Relaxed structures: Fm-3m CaO(100) on Fm-3m GeTe(100)

8 cells of CaO(100) on 5 of GeTe(100), with [010] along [01-3]; the film is strained by −1.9% and −1.9% in the plane and +1.2% along its normal. The learned potential PET-MAD placed the film on the substrate, for up to three pairs of terminations. DFT then relaxed up to 6 Å on each side of the interface, with the rest of the substrate held and the rest of the film rigid, and the same atoms of each slab alone.

The strained slab of Fm-3m CaO(100) alone (64 Ca and 64 O atoms), relaxed in r2SCAN+rVV10:
128
Lattice="4.2036 8.4071 0 -8.4071 4.2036 0 0 0 30.24" pbc="T T F"
O 0.071 1.038 6.708
Ca -2.03 2.089 6.684
O -4.132 3.14 6.708
Ca 1.123 3.14 6.684
Ca -6.234 4.191 6.684
O -0.979 4.191 6.708
Ca -3.081 5.242 6.684
O 2.173 5.242 6.708
O -5.183 6.293 6.708
Ca 0.072 6.293 6.684
O -2.03 7.344 6.708
Ca 3.224 7.344 6.684
Ca -4.132 8.395 6.684
O 1.122 8.395 6.708
Ca -0.979 9.445 6.684
O -3.081 10.496 6.708
Ca 0.071 1.039 9.072
O -2.03 2.09 9.062
Ca -4.132 3.14 9.072
O 1.122 3.141 9.062
O -6.234 4.191 9.062
Ca -0.98 4.191 9.072
O -3.081 5.242 9.062
Ca 2.173 5.242 9.072
Ca -5.183 6.293 9.072
O 0.071 6.293 9.062
Ca -2.03 7.344 9.072
O 3.224 7.344 9.062
O -4.132 8.395 9.062
Ca 1.122 8.395 9.072
O -0.98 9.446 9.062
Ca -3.081 10.497 9.072
O 0.071 1.039 11.482
Ca -2.031 2.09 11.482
O -4.132 3.141 11.482
Ca 1.122 3.141 11.482
Ca -6.234 4.192 11.482
O -0.98 4.192 11.482
Ca -3.082 5.243 11.482
O 2.173 5.243 11.482
O -5.183 6.294 11.482
Ca 0.071 6.294 11.482
O -2.031 7.345 11.482
Ca 3.224 7.345 11.482
Ca -4.133 8.396 11.482
O 1.122 8.396 11.482
Ca -0.98 9.447 11.482
O -3.082 10.497 11.482
Ca 0.071 1.039 13.907
O -2.031 2.09 13.907
Ca -4.132 3.141 13.907
O 1.122 3.141 13.907
O -6.234 4.192 13.907
Ca -0.98 4.192 13.907
O -3.082 5.243 13.907
Ca 2.173 5.243 13.907
Ca -5.183 6.294 13.907
O 0.071 6.294 13.907
Ca -2.031 7.345 13.907
O 3.224 7.345 13.907
O -4.133 8.396 13.907
Ca 1.122 8.396 13.907
O -0.98 9.447 13.907
Ca -3.082 10.497 13.907
O 0.071 1.039 16.333
Ca -2.031 2.09 16.333
O -4.132 3.141 16.333
Ca 1.122 3.141 16.333
Ca -6.234 4.192 16.333
O -0.98 4.192 16.333
Ca -3.082 5.243 16.333
O 2.173 5.243 16.333
O -5.183 6.294 16.333
Ca 0.071 6.294 16.333
O -2.031 7.345 16.333
Ca 3.224 7.345 16.333
Ca -4.133 8.396 16.333
O 1.122 8.396 16.333
Ca -0.98 9.447 16.333
O -3.082 10.497 16.333
Ca 0.071 1.039 18.759
O -2.031 2.09 18.759
Ca -4.132 3.141 18.759
O 1.122 3.141 18.759
O -6.234 4.192 18.759
Ca -0.98 4.192 18.759
O -3.082 5.243 18.759
Ca 2.173 5.243 18.759
Ca -5.183 6.294 18.759
O 0.071 6.294 18.759
Ca -2.031 7.345 18.759
O 3.224 7.345 18.759
O -4.133 8.396 18.759
Ca 1.122 8.396 18.759
O -0.98 9.447 18.759
Ca -3.082 10.497 18.759
O 0.071 1.04 21.158
Ca -2.03 2.089 21.171
O -4.132 3.142 21.158
Ca 1.123 3.14 21.171
Ca -6.233 4.191 21.171
O -0.98 4.192 21.158
Ca -3.081 5.242 21.171
O 2.173 5.243 21.158
O -5.183 6.294 21.158
Ca 0.072 6.293 21.171
O -2.03 7.345 21.158
Ca 3.225 7.344 21.171
Ca -4.131 8.395 21.171
O 1.122 8.396 21.158
Ca -0.979 9.445 21.171
O -3.081 10.498 21.158
O -2.03 2.088 23.529
O 1.122 3.139 23.529
O -6.234 4.19 23.529
O -3.081 5.241 23.529
O 0.072 6.292 23.529
O 3.224 7.343 23.529
O -4.132 8.393 23.529
O -0.979 9.444 23.529
Ca 0.073 1.037 23.566
Ca -4.13 3.139 23.566
Ca -0.978 4.189 23.566
Ca 2.175 5.24 23.566
Ca -5.181 6.291 23.566
Ca -2.029 7.342 23.566
Ca 1.124 8.393 23.566
Ca -3.08 10.495 23.566
